Relaxed crystal structures

Th3O4Se2 (I4/mmm), relaxed in r2SCAN:
{"group": "I4/mmm", "cell": {"a": 4, "c": 19.906}, "sites": [["Th", "2a", 0, 0, 0], ["Th", "4e", 0, 0, 0.3621], ["O", "8g", 0, 0.5, 0.0693], ["Se", "4e", 0, 0, 0.2004]]}

Th5O6Se4 (I4/mmm), relaxed in r2SCAN:
{"group": "I4/mmm", "cell": {"a": 4.014, "c": 34.089}, "sites": [["Th", "2a", 0, 0, 0], ["Th", "4e", 0, 0, 0.4197], ["Th", "4e", 0, 0, 0.2107], ["O", "8g", 0, 0.5, 0.0404], ["O", "4d", 0, 0.5, 0.25], ["Se", "4e", 0, 0, 0.1167], ["Se", "4e", 0, 0, 0.3257]]}
